Relaxed structures: Pmmn Cu3Al(100) on Fm-3m Au(111)

2 cells of Cu3Al(100) on 6 of Au(111), with [010] along [1-21]; the film is strained by −1.2% and −3.0% in the plane and +1.2% along its normal. The learned potential PET-MAD placed the film on the substrate, for up to three pairs of terminations. DFT then relaxed up to 6 Å on each side of the interface, with the rest of the substrate held and the rest of the film rigid, and the same atoms of each slab alone.

The interface (12 Al, 30 Au and 36 Cu atoms), relaxed in r2SCAN+rVV10:
78
Lattice="0 5.0357 0 -8.722 0 0 0 0 35.84" pbc="T T F"
Au -8.721 1.676 6.683
Au -5.813 1.676 6.683
Au -2.906 1.676 6.683
Au -7.267 4.194 6.683
Au -4.359 4.194 6.683
Au -1.452 4.194 6.683
Au -7.268 2.514 9.111
Au -4.361 2.514 9.111
Au -1.453 2.514 9.111
Au -5.814 5.032 9.111
Au -2.907 5.032 9.111
Au 0 5.032 9.111
Au -7.268 0.839 11.482
Au -4.361 0.839 11.482
Au -1.454 0.839 11.482
Au -5.815 3.357 11.482
Au -2.907 3.357 11.482
Au 0 3.357 11.482
Au -5.797 1.665 13.845
Au -2.906 1.69 13.845
Au -0.012 1.667 13.841
Au -4.373 4.179 13.849
Au -7.27 4.208 13.856
Au -1.437 4.185 13.853
Au -7.265 2.489 16.165
Au -2.905 5.034 16.165
Au -8.716 0.001 16.293
Au -4.354 2.493 16.292
Au -1.45 2.513 16.285
Au -5.814 5.016 16.286
Al -5.097 3.776 18.487
Al -0.738 3.79 18.487
Cu -7.278 0.012 18.558
Cu -5.103 1.266 18.557
Cu -0.74 1.266 18.557
Cu -2.917 2.524 18.559
Cu -2.923 0.021 18.689
Cu -7.284 2.516 18.689
Cu -5.833 0.006 20.639
Cu -1.471 2.536 20.639
Cu -1.465 0.008 20.68
Al -8.013 1.26 20.713
Al -3.653 1.283 20.713
Cu -5.826 2.536 20.68
Cu -8.011 3.792 20.686
Cu -3.649 3.787 20.686
Cu -7.275 0.017 22.785
Cu -2.917 0.019 22.794
Cu -5.114 1.272 22.783
Cu -0.752 1.276 22.783
Cu -7.278 2.53 22.793
Cu -2.914 2.531 22.785
Al -5.101 3.793 22.788
Al -0.741 3.79 22.788
Cu -5.821 0.014 24.9
Cu -1.46 0.014 24.9
Al -7.995 1.275 24.901
Al -3.633 1.275 24.901
Cu -5.821 2.535 24.9
Cu -1.46 2.535 24.9
Cu -7.997 3.792 24.901
Cu -3.636 3.792 24.901
Cu -7.277 0.025 26.995
Cu -2.916 0.025 26.995
Cu -5.094 1.274 26.994
Cu -0.733 1.274 26.994
Cu -7.279 2.525 26.995
Cu -2.917 2.525 26.995
Al -5.103 3.794 27
Al -0.742 3.794 27
Cu -5.807 0.012 29.105
Cu -1.446 0.012 29.105
Cu -5.808 2.534 29.102
Cu -1.447 2.534 29.102
Cu -7.989 3.791 29.095
Cu -3.628 3.791 29.095
Al -7.99 1.274 29.197
Al -3.629 1.274 29.197

The strained slab of Pmmn Cu3Al(100) alone (12 Al and 36 Cu atoms), relaxed in r2SCAN+rVV10:
48
Lattice="0 5.0357 0 -8.722 0 0 0 0 24" pbc="T T F"
Al -5.086 3.797 6.601
Al -0.725 3.797 6.601
Cu -7.278 0.02 6.732
Cu -2.917 0.02 6.732
Cu -5.094 1.279 6.734
Cu -0.733 1.279 6.734
Cu -7.278 2.539 6.732
Cu -2.917 2.539 6.732
Cu -5.84 0.009 8.825
Cu -1.478 0.009 8.825
Al -8.014 1.281 8.843
Al -3.653 1.281 8.844
Cu -5.839 2.553 8.824
Cu -1.478 2.553 8.825
Cu -8.023 3.799 8.856
Cu -3.662 3.799 8.856
Cu -7.287 0.027 10.943
Cu -2.926 0.027 10.943
Cu -5.121 1.281 10.933
Cu -0.759 1.281 10.932
Cu -7.287 2.535 10.943
Cu -2.925 2.535 10.943
Al -5.111 3.799 10.96
Al -0.75 3.799 10.96
Cu -5.829 0.021 13.052
Cu -1.468 0.021 13.052
Al -8.002 1.282 13.053
Al -3.641 1.282 13.053
Cu -5.829 2.542 13.052
Cu -1.468 2.542 13.052
Cu -8.004 3.799 13.053
Cu -3.643 3.799 13.053
Cu -7.284 0.033 15.147
Cu -2.923 0.033 15.147
Cu -5.102 1.28 15.146
Cu -0.741 1.28 15.146
Cu -7.286 2.532 15.147
Cu -2.925 2.532 15.147
Al -5.111 3.801 15.152
Al -0.75 3.801 15.152
Cu -7.997 3.798 17.247
Cu -3.636 3.798 17.247
Cu -5.815 0.019 17.257
Cu -1.454 0.019 17.257
Al -7.998 1.281 17.349
Al -3.637 1.281 17.349
Cu -5.816 2.541 17.254
Cu -1.455 2.541 17.254
